Relaxed surfaces of V2TiO6 (P42/mnm)

Miller indices refer to the conventional cell with roughly a = 4.5 Å, c = 8.8 Å. A slab's termination, or an adsorbate's site, needn't be the most stable one. Unless it was free, the lattice is the bulk crystal's, which may come from another functional.

A (110) slab with O added as an adsorbate (37 O, 6 Ti and 12 V atoms, net moment 10 μB), relaxed in r2SCAN+U with the first 18 atoms held:
55
Lattice="6.3629 0 0 0 8.9163 0 0 0 23.648" pbc="T T F"
O 0.001 0.081 6.035
O 0.002 3.034 6.083
O 0.003 6.149 6.184
V 0.001 1.725 7.073
V 6.362 7.739 7.138
O 1.973 1.545 7.176
O 4.394 1.546 7.177
O 1.992 4.513 7.164
O 4.372 4.512 7.158
O 1.971 7.482 7.166
O 4.398 7.486 7.166
Ti 0.001 4.751 7.272
Ti 3.18 0.05 7.505
V 3.184 3.023 7.533
V 3.182 5.981 7.554
O 0.004 8.758 8.533
O 0.002 2.919 8.644
O 6.362 5.86 8.746
O 3.175 2.98 9.244
O 3.175 5.933 9.257
O 3.178 8.901 9.311
V 6.334 2.941 10.413
O 1.297 1.451 10.539
O 5.054 1.464 10.531
O 1.252 4.408 10.579
O 5.087 4.401 10.571
V 6.318 5.904 10.625
O 1.302 7.392 10.582
O 5.045 7.391 10.575
V 3.112 1.4 10.663
Ti 3.144 4.431 10.667
V 3.101 7.485 10.667
Ti 6.263 8.885 10.743
O 3.17 2.931 11.845
O 3.184 5.916 11.835
O 3.197 8.904 11.826
O 0.016 2.94 12.504
O 6.339 5.896 12.458
O 6.348 8.895 12.524
V 3.197 2.875 13.684
V 3.201 5.902 13.677
Ti 0.007 4.35 13.756
O 1.891 7.328 13.81
O 4.441 1.514 13.915
O 1.979 1.615 13.935
O 4.393 4.351 13.922
O 1.977 4.5 13.931
O 4.377 7.193 13.936
V 6.34 1.521 13.979
V 0.09 7.349 14.043
Ti 3.198 8.867 14.295
O 0.017 2.88 15.001
O 0.007 5.978 14.991
O 6.342 8.783 14.963
O 3.121 8.819 15.901

A (110) slab with O added as an adsorbate (37 O, 6 Ti and 12 V atoms, net moment 10 μB), relaxed in r2SCAN+U with the first 18 atoms held:
55
Lattice="6.3629 0 0 0 8.9163 0 0 0 23.648" pbc="T T F"
O 0.001 0.081 6.035
O 0.002 3.034 6.083
O 0.003 6.149 6.184
V 0.001 1.725 7.073
V 6.362 7.739 7.138
O 1.973 1.545 7.176
O 4.394 1.546 7.177
O 1.992 4.513 7.164
O 4.372 4.512 7.158
O 1.971 7.482 7.166
O 4.398 7.486 7.166
Ti 0.001 4.751 7.272
Ti 3.18 0.05 7.505
V 3.184 3.023 7.533
V 3.182 5.981 7.554
O 0.004 8.758 8.533
O 0.002 2.919 8.644
O 6.362 5.86 8.746
O 3.167 0.005 9.298
O 3.18 3.001 9.257
O 3.174 5.94 9.266
V 0.001 2.916 10.37
O 1.229 1.451 10.599
O 5.109 1.477 10.576
O 1.273 4.384 10.604
O 5.091 4.391 10.629
V 6.337 5.916 10.611
O 1.31 7.396 10.569
O 5.048 7.37 10.562
V 3.164 1.469 10.68
Ti 3.168 4.514 10.65
V 3.136 7.559 10.699
Ti 6.315 8.902 10.718
O 3.223 0.009 11.858
O 3.162 5.97 11.885
O 3.167 3.024 11.958
O 0.06 5.895 12.459
O 6.275 8.747 12.537
O 0.062 2.951 12.706
V 3.227 3.091 13.685
V 3.251 6.063 13.715
O 4.459 4.556 13.939
Ti 0.049 4.767 13.943
O 1.907 7.537 13.902
O 4.385 7.343 14.041
V 0.155 7.715 14.046
O 1.944 1.688 14.069
O 4.482 1.718 14.076
V 0.058 1.943 14.091
O 2.048 4.623 14.11
Ti 3.242 0.143 14.433
O 0.019 0.14 15.016
O 0.022 6.217 15.023
O 0.046 3.152 15.199
O 3.181 0.024 16.035

A (110) slab with O added as an adsorbate (37 O, 6 Ti and 12 V atoms, net moment 10 μB), relaxed in r2SCAN+U with the first 18 atoms held:
55
Lattice="6.3629 0 0 0 8.9163 0 0 0 23.648" pbc="T T F"
O 0.001 0.081 6.035
O 0.002 3.034 6.083
O 0.003 6.149 6.184
V 0.001 1.725 7.073
V 6.362 7.739 7.138
O 1.973 1.545 7.176
O 4.394 1.546 7.177
O 1.992 4.513 7.164
O 4.372 4.512 7.158
O 1.971 7.482 7.166
O 4.398 7.486 7.166
Ti 0.001 4.751 7.272
Ti 3.18 0.05 7.505
V 3.184 3.023 7.533
V 3.182 5.981 7.554
O 0.004 8.758 8.533
O 0.002 2.919 8.644
O 6.362 5.86 8.746
O 3.184 3.004 9.253
O 3.179 5.955 9.264
O 3.176 8.908 9.305
V 0.004 2.921 10.372
O 1.244 1.447 10.619
V 3.173 1.497 10.595
O 5.108 1.466 10.603
O 1.285 4.38 10.613
O 5.091 4.38 10.631
V 0 5.949 10.604
O 1.267 7.414 10.591
O 5.085 7.392 10.577
Ti 3.185 4.54 10.651
V 3.168 7.634 10.799
Ti 6.337 8.871 10.759
O 3.168 2.999 11.931
O 3.182 5.979 11.878
O 3.207 8.883 11.91
O 0.044 5.884 12.479
O 6.272 8.762 12.598
O 0.045 2.915 12.708
V 3.214 3.056 13.66
V 3.242 6.036 13.725
O 4.439 4.528 13.936
Ti 0.035 4.754 13.932
O 1.899 7.522 13.944
O 1.942 1.666 14.08
O 4.459 1.687 14.083
V 0.037 1.914 14.095
O 2.035 4.591 14.082
O 4.363 7.326 14.07
V 0.142 7.703 14.084
Ti 3.22 0.124 14.503
O 0.011 6.183 15.038
O 0.003 0.117 15.069
O 0.027 3.118 15.202
O 3.174 0.027 16.104

A (110) slab with O2H added as an adsorbate (1 H, 38 O, 6 Ti and 12 V atoms, net moment 11 μB), relaxed in r2SCAN+U with the first 18 atoms held:
57
Lattice="6.3629 0 0 0 8.9163 0 0 0 23.648" pbc="T T F"
O 0.001 0.081 6.035
O 0.002 3.034 6.083
O 0.003 6.149 6.184
V 0.001 1.725 7.073
V 6.362 7.739 7.138
O 1.973 1.545 7.176
O 4.394 1.546 7.177
O 1.992 4.513 7.164
O 4.372 4.512 7.158
O 1.971 7.482 7.166
O 4.398 7.486 7.166
Ti 0.001 4.751 7.272
Ti 3.18 0.05 7.505
V 3.184 3.023 7.533
V 3.182 5.981 7.554
O 0.004 8.758 8.533
O 0.002 2.919 8.644
O 6.362 5.86 8.746
O 3.18 2.967 9.257
O 3.18 5.951 9.26
O 3.179 8.901 9.308
V 6.359 2.91 10.406
O 1.245 1.45 10.576
O 5.11 1.445 10.565
O 1.28 4.404 10.577
Ti 3.178 4.45 10.573
O 5.082 4.416 10.571
V 6.358 5.912 10.621
O 1.326 7.371 10.599
O 5.036 7.367 10.607
V 3.175 1.446 10.684
V 3.172 7.548 10.683
Ti 6.355 8.912 10.778
O 3.204 3.027 11.903
O 3.169 5.911 11.866
O 3.177 8.907 11.902
O 6.338 2.981 12.55
O 0.019 5.868 12.475
O 0.006 8.855 12.574
V 3.172 2.959 13.631
V 3.198 5.923 13.607
O 1.948 1.525 13.838
Ti 0.001 4.404 13.761
O 4.439 7.344 13.834
O 1.97 7.355 13.949
O 4.382 1.505 13.983
V 6.361 1.576 13.984
O 1.981 4.452 14.015
O 4.386 4.463 14.024
V 6.35 7.419 14.084
Ti 3.159 -0.001 14.182
O 0.013 2.873 15.046
O 6.357 6.042 15.02
O 6.341 8.813 15.049
O 2.691 0.433 15.949
O 3.782 8.434 16.167
H 4.542 0.095 16.372

A (110) slab with O2H added as an adsorbate (1 H, 38 O, 6 Ti and 12 V atoms, net moment 11 μB), relaxed in r2SCAN+U with the first 18 atoms held:
57
Lattice="6.3629 0 0 0 8.9163 0 0 0 23.648" pbc="T T F"
O 0.001 0.081 6.035
O 0.002 3.034 6.083
O 0.003 6.149 6.184
V 0.001 1.725 7.073
V 6.362 7.739 7.138
O 1.973 1.545 7.176
O 4.394 1.546 7.177
O 1.992 4.513 7.164
O 4.372 4.512 7.158
O 1.971 7.482 7.166
O 4.398 7.486 7.166
Ti 0.001 4.751 7.272
Ti 3.18 0.05 7.505
V 3.184 3.023 7.533
V 3.182 5.981 7.554
O 0.004 8.758 8.533
O 0.002 2.919 8.644
O 6.362 5.86 8.746
O 3.183 2.974 9.241
O 3.185 5.944 9.261
O 3.185 8.899 9.318
V 0 2.949 10.405
O 1.315 1.467 10.526
O 5.05 1.462 10.533
O 1.26 4.393 10.563
O 5.099 4.398 10.565
V 6.356 5.903 10.622
O 1.322 7.402 10.576
O 5.052 7.407 10.586
V 3.178 1.424 10.653
Ti 3.178 4.439 10.698
V 3.168 7.457 10.671
Ti 6.354 8.892 10.726
O 3.174 5.896 11.841
O 3.171 0.002 11.86
O 3.179 2.939 11.86
O 0.022 5.862 12.427
O 0.032 0.034 12.501
O 6.351 2.948 12.52
O 4.519 7.398 13.617
V 3.148 2.96 13.722
Ti 0.031 4.37 13.739
O 1.939 7.301 13.707
V 3.205 5.975 13.753
Ti 3.189 0.003 13.941
O 1.937 1.402 13.989
O 4.391 1.458 13.985
V 6.36 1.532 13.988
O 1.932 4.459 13.978
O 4.386 4.58 13.994
V 6.332 7.411 13.997
O 6.338 2.887 15.008
O 6.331 6.068 14.981
O 6.356 8.774 14.989
O 3.262 8.225 15.74
O 3.321 6.786 15.828
H 4.233 6.657 16.146

A (110) slab with O2H added as an adsorbate (1 H, 38 O, 6 Ti and 12 V atoms, net moment 11 μB), relaxed in r2SCAN+U with the first 18 atoms held:
57
Lattice="6.3629 0 0 0 8.9163 0 0 0 23.648" pbc="T T F"
O 0.001 0.081 6.035
O 0.002 3.034 6.083
O 0.003 6.149 6.184
V 0.001 1.725 7.073
V 6.362 7.739 7.138
O 1.973 1.545 7.176
O 4.394 1.546 7.177
O 1.992 4.513 7.164
O 4.372 4.512 7.158
O 1.971 7.482 7.166
O 4.398 7.486 7.166
Ti 0.001 4.751 7.272
Ti 3.18 0.05 7.505
V 3.184 3.023 7.533
V 3.182 5.981 7.554
O 0.004 8.758 8.533
O 0.002 2.919 8.644
O 6.362 5.86 8.746
O 3.186 2.984 9.246
O 3.185 5.959 9.27
O 3.186 8.896 9.309
V 0.005 2.92 10.39
O 1.251 1.443 10.561
V 3.174 1.479 10.627
O 5.105 1.459 10.562
O 1.28 4.389 10.567
O 5.092 4.392 10.588
V 6.351 5.908 10.611
O 1.325 7.384 10.597
O 5.043 7.373 10.605
Ti 3.177 4.527 10.656
V 3.16 7.503 10.687
Ti 6.34 0.009 10.758
O 3.196 0.005 11.9
O 3.17 3.002 11.932
O 3.168 5.906 11.878
O 0.036 5.847 12.448
O 6.342 0.009 12.559
O 0.044 2.968 12.578
V 3.203 3.013 13.649
Ti 0.014 4.412 13.737
O 4.454 7.304 13.663
O 1.881 7.407 13.722
V 3.212 6.03 13.787
Ti 3.204 0.059 13.9
O 1.988 1.508 14.002
O 4.4 1.538 13.989
V 0.017 1.585 14.031
O 2.016 4.528 14.048
O 4.424 4.451 13.982
V 0.073 7.456 14.022
O 6.333 6.091 14.987
O 6.338 8.816 15.022
O 0.025 2.899 15.065
O 3.304 8.287 15.706
O 3.266 6.854 15.844
H 4.126 6.689 16.271

A (110) slab with O2H added as an adsorbate (1 H, 38 O, 6 Ti and 12 V atoms, net moment 11 μB), relaxed in r2SCAN+U with the first 18 atoms held:
57
Lattice="6.3629 0 0 0 8.9163 0 0 0 23.648" pbc="T T F"
O 0.001 0.081 6.035
O 0.002 3.034 6.083
O 0.003 6.149 6.184
V 0.001 1.725 7.073
V 6.362 7.739 7.138
O 1.973 1.545 7.176
O 4.394 1.546 7.177
O 1.992 4.513 7.164
O 4.372 4.512 7.158
O 1.971 7.482 7.166
O 4.398 7.486 7.166
Ti 0.001 4.751 7.272
Ti 3.18 0.05 7.505
V 3.184 3.023 7.533
V 3.182 5.981 7.554
O 0.004 8.758 8.533
O 0.002 2.919 8.644
O 6.362 5.86 8.746
O 3.187 2.983 9.248
O 3.185 5.958 9.269
O 3.188 8.895 9.31
V 0.001 2.919 10.393
O 5.113 1.443 10.569
O 1.258 1.457 10.551
V 3.186 1.476 10.633
O 1.274 4.391 10.575
O 5.086 4.395 10.576
V 0.005 5.908 10.608
O 1.332 7.371 10.597
O 5.047 7.386 10.607
Ti 3.183 4.519 10.652
V 3.188 7.505 10.686
Ti 0.014 0.008 10.758
O 3.161 0.004 11.9
O 3.181 3.004 11.933
O 3.183 5.903 11.877
O 0.001 5.854 12.448
O 0.07 0.007 12.56
O 6.341 2.973 12.569
O 4.501 7.417 13.638
V 3.155 3.017 13.652
Ti 6.355 4.413 13.73
V 3.157 6.027 13.768
O 1.933 7.301 13.759
Ti 3.202 0.063 13.91
O 1.978 1.531 14.015
O 4.394 1.518 13.97
V 0 1.588 14.029
O 1.941 4.458 13.978
O 4.351 4.522 14.048
V 6.291 7.459 14.018
O 6.319 6.095 14.986
O 6.354 8.816 15.023
O 6.345 2.905 15.06
O 3.27 8.299 15.714
O 3.305 6.868 15.854
H 4.204 6.737 16.206

A (110) slab with O2H added as an adsorbate (1 H, 38 O, 6 Ti and 12 V atoms, net moment 11 μB), relaxed in r2SCAN+U with the first 18 atoms held:
57
Lattice="6.3629 0 0 0 8.9163 0 0 0 23.648" pbc="T T F"
O 0.001 0.081 6.035
O 0.002 3.034 6.083
O 0.003 6.149 6.184
V 0.001 1.725 7.073
V 6.362 7.739 7.138
O 1.973 1.545 7.176
O 4.394 1.546 7.177
O 1.992 4.513 7.164
O 4.372 4.512 7.158
O 1.971 7.482 7.166
O 4.398 7.486 7.166
Ti 0.001 4.751 7.272
Ti 3.18 0.05 7.505
V 3.184 3.023 7.533
V 3.182 5.981 7.554
O 0.004 8.758 8.533
O 0.002 2.919 8.644
O 6.362 5.86 8.746
O 3.187 2.979 9.256
O 3.185 5.942 9.263
O 3.185 8.895 9.309
V 0.002 2.92 10.394
O 1.261 1.455 10.541
O 5.116 1.445 10.561
V 3.191 1.477 10.645
O 1.273 4.408 10.572
O 5.087 4.399 10.577
V 6.362 5.904 10.608
O 1.336 7.358 10.607
O 5.042 7.38 10.605
Ti 3.178 4.426 10.667
V 3.188 7.509 10.659
Ti 0.017 0.01 10.753
O 3.159 2.992 11.932
O 3.206 5.896 11.901
O 3.168 8.914 11.881
O 6.344 5.842 12.453
O 0.064 0.03 12.55
O 0.003 2.969 12.558
O 4.494 7.412 13.626
V 3.198 2.949 13.73
Ti 0.006 4.399 13.735
V 3.158 5.954 13.693
O 1.902 7.367 13.724
Ti 3.247 8.876 13.896
O 4.426 1.484 13.958
V 0.019 1.564 14.008
O 2.021 1.558 14.026
O 1.948 4.498 13.953
V 0.007 7.44 14.019
O 4.358 4.401 14.076
O 0.017 2.888 15.045
O 6.306 6.081 14.99
O 0.005 8.804 15.015
O 3.302 8.193 15.712
O 3.315 6.755 15.768
H 4.207 6.588 16.124

A (110) slab with O2H added as an adsorbate (1 H, 38 O, 6 Ti and 12 V atoms, net moment 11 μB), relaxed in r2SCAN+U with the first 18 atoms held:
57
Lattice="6.3629 0 0 0 8.9163 0 0 0 23.648" pbc="T T F"
O 0.001 0.081 6.035
O 0.002 3.034 6.083
O 0.003 6.149 6.184
V 0.001 1.725 7.073
V 6.362 7.739 7.138
O 1.973 1.545 7.176
O 4.394 1.546 7.177
O 1.992 4.513 7.164
O 4.372 4.512 7.158
O 1.971 7.482 7.166
O 4.398 7.486 7.166
Ti 0.001 4.751 7.272
Ti 3.18 0.05 7.505
V 3.184 3.023 7.533
V 3.182 5.981 7.554
O 0.004 8.758 8.533
O 0.002 2.919 8.644
O 6.362 5.86 8.746
O 3.176 2.975 9.241
O 3.174 5.944 9.261
O 3.183 8.899 9.319
V 6.334 2.952 10.402
O 1.304 1.464 10.527
O 5.048 1.469 10.526
V 3.104 1.43 10.646
O 1.252 4.395 10.564
O 5.09 4.396 10.565
V 6.326 5.903 10.624
O 1.309 7.402 10.579
O 5.044 7.398 10.582
Ti 3.148 4.452 10.703
V 3.101 7.459 10.672
Ti 6.255 8.893 10.723
O 3.167 5.902 11.845
O 3.18 0.007 11.856
O 3.178 2.936 11.857
O 0.004 5.861 12.427
O 6.362 0.034 12.5
O 0.023 2.944 12.521
O 4.443 7.324 13.613
V 3.187 2.954 13.71
Ti 6.328 4.363 13.743
O 1.858 7.386 13.697
V 3.161 5.976 13.777
Ti 3.233 8.912 13.926
O 1.983 1.441 14.011
O 4.437 1.418 13.968
V 0.021 1.525 13.988
O 4.422 4.443 13.973
O 1.972 4.589 13.982
V 0.035 7.408 13.989
O 0.035 2.887 15.008
O 6.295 6.069 14.974
O 6.336 8.783 14.978
O 3.315 8.196 15.732
O 3.292 6.755 15.796
H 4.167 6.574 16.186

A (110) slab with O2H added as an adsorbate (1 H, 38 O, 6 Ti and 12 V atoms, net moment 11 μB), relaxed in r2SCAN+U with the first 18 atoms held:
57
Lattice="6.3629 0 0 0 8.9163 0 0 0 23.648" pbc="T T F"
O 0.001 0.081 6.035
O 0.002 3.034 6.083
O 0.003 6.149 6.184
V 0.001 1.725 7.073
V 6.362 7.739 7.138
O 1.973 1.545 7.176
O 4.394 1.546 7.177
O 1.992 4.513 7.164
O 4.372 4.512 7.158
O 1.971 7.482 7.166
O 4.398 7.486 7.166
Ti 0.001 4.751 7.272
Ti 3.18 0.05 7.505
V 3.184 3.023 7.533
V 3.182 5.981 7.554
O 0.004 8.758 8.533
O 0.002 2.919 8.644
O 6.362 5.86 8.746
O 3.185 2.996 9.244
O 3.185 5.954 9.271
O 3.183 8.902 9.305
V 0.003 2.924 10.366
O 1.245 1.455 10.553
V 3.173 1.488 10.632
O 5.11 1.461 10.557
O 1.275 4.377 10.593
O 5.094 4.38 10.605
V 6.357 5.906 10.619
O 1.323 7.386 10.595
O 5.048 7.385 10.599
Ti 6.346 0.008 10.708
Ti 3.181 4.543 10.692
V 3.167 7.518 10.7
O 3.177 0.032 11.888
O 3.172 3.012 11.947
O 3.183 5.933 11.899
O 0.024 5.827 12.44
O 6.36 0.003 12.538
O 0.022 2.882 12.648
V 3.193 3.046 13.673
O 4.499 7.518 13.674
V 3.181 6.046 13.834
O 1.841 7.54 13.773
Ti 3.242 0.024 13.944
Ti 6.356 4.714 13.942
O 1.944 1.573 14.046
O 4.427 1.586 14.034
V 0.043 1.838 14.004
O 4.428 4.443 14.038
V 0.041 7.73 13.999
O 1.979 4.504 14.08
O 6.35 0.093 15.048
O 6.298 6.214 14.989
O 0.016 3.019 15.144
O 3.353 6.848 15.842
O 3.302 8.291 15.773
H 4.255 6.71 16.182

A (110) slab with O2H added as an adsorbate (1 H, 38 O, 6 Ti and 12 V atoms, net moment 11 μB), relaxed in r2SCAN+U with the first 18 atoms held:
57
Lattice="6.3629 0 0 0 8.9163 0 0 0 23.648" pbc="T T F"
O 0.001 0.081 6.035
O 0.002 3.034 6.083
O 0.003 6.149 6.184
V 0.001 1.725 7.073
V 6.362 7.739 7.138
O 1.973 1.545 7.176
O 4.394 1.546 7.177
O 1.992 4.513 7.164
O 4.372 4.512 7.158
O 1.971 7.482 7.166
O 4.398 7.486 7.166
Ti 0.001 4.751 7.272
Ti 3.18 0.05 7.505
V 3.184 3.023 7.533
V 3.182 5.981 7.554
O 0.004 8.758 8.533
O 0.002 2.919 8.644
O 6.362 5.86 8.746
O 3.184 2.983 9.253
O 3.184 5.952 9.269
O 3.184 8.897 9.309
V 0.001 2.918 10.397
O 1.252 1.455 10.55
V 3.177 1.474 10.644
O 5.108 1.454 10.557
O 1.283 4.392 10.571
O 5.08 4.395 10.574
Ti 3.179 4.484 10.622
V 6.357 5.911 10.629
O 1.333 7.369 10.608
O 5.039 7.375 10.611
V 3.173 7.525 10.675
Ti 6.357 0.013 10.764
O 3.173 0.01 11.883
O 3.176 3.006 11.936
O 3.185 5.895 11.898
O 0.006 5.83 12.443
O 0.023 0.03 12.556
O 0.001 2.972 12.571
O 4.48 7.4 13.636
V 3.169 2.967 13.661
V 3.176 5.95 13.7
O 1.89 7.375 13.733
Ti 6.355 4.388 13.768
Ti 3.202 8.888 13.935
O 1.981 1.496 14.017
O 4.38 1.506 13.995
V 0.002 1.566 14.027
O 1.965 4.472 14.031
V 6.359 7.447 14.031
O 4.37 4.458 14.054
O 6.307 6.083 14.995
O 6.344 8.805 15.031
O 6.36 2.894 15.06
O 3.286 8.19 15.737
O 3.302 6.754 15.787
H 4.194 6.586 16.143

A (110) slab (36 O, 6 Ti and 12 V atoms, net moment 12 μB), relaxed in r2SCAN+U with the first 18 atoms held:
54
Lattice="6.3629 0 0 0 8.9163 0 0 0 23.648" pbc="T T F"
O 0.001 0.081 6.035
O 0.002 3.034 6.083
O 0.003 6.149 6.184
V 0.001 1.725 7.073
V 6.362 7.739 7.138
O 1.973 1.545 7.176
O 4.394 1.546 7.177
O 1.992 4.513 7.164
O 4.372 4.512 7.158
O 1.971 7.482 7.166
O 4.398 7.486 7.166
Ti 0.001 4.751 7.272
Ti 3.18 0.05 7.505
V 3.184 3.023 7.533
V 3.182 5.981 7.554
O 0.004 8.758 8.533
O 0.002 2.919 8.644
O 6.362 5.86 8.746
O 3.182 0.004 9.299
O 3.184 3.003 9.252
O 3.181 5.936 9.275
V 0.002 2.921 10.365
O 1.247 1.459 10.615
V 3.182 1.515 10.597
O 5.113 1.464 10.614
O 1.282 4.372 10.621
O 5.083 4.37 10.627
V 0.001 5.941 10.611
O 1.249 7.417 10.641
V 3.18 7.443 10.61
O 5.116 7.414 10.637
Ti 3.184 4.534 10.7
Ti 6.36 8.89 10.806
O 3.183 0.055 11.917
O 3.184 5.946 11.934
O 3.173 3.001 11.973
O 0.007 5.828 12.482
O 0.011 2.892 12.718
O 6.343 8.867 12.687
Ti 3.189 0.075 13.694
V 3.189 3.048 13.699
V 3.185 6.021 13.79
Ti 0.002 4.73 13.938
O 1.914 7.591 14.037
O 1.94 1.577 14.09
O 4.42 1.586 14.087
V 0.011 1.858 14.073
O 1.975 4.495 14.101
O 4.414 4.471 14.058
O 4.416 7.567 14.062
V 0.015 7.761 14.185
O 6.359 6.205 15.047
O 6.359 0.126 15.218
O 0.004 3.03 15.212
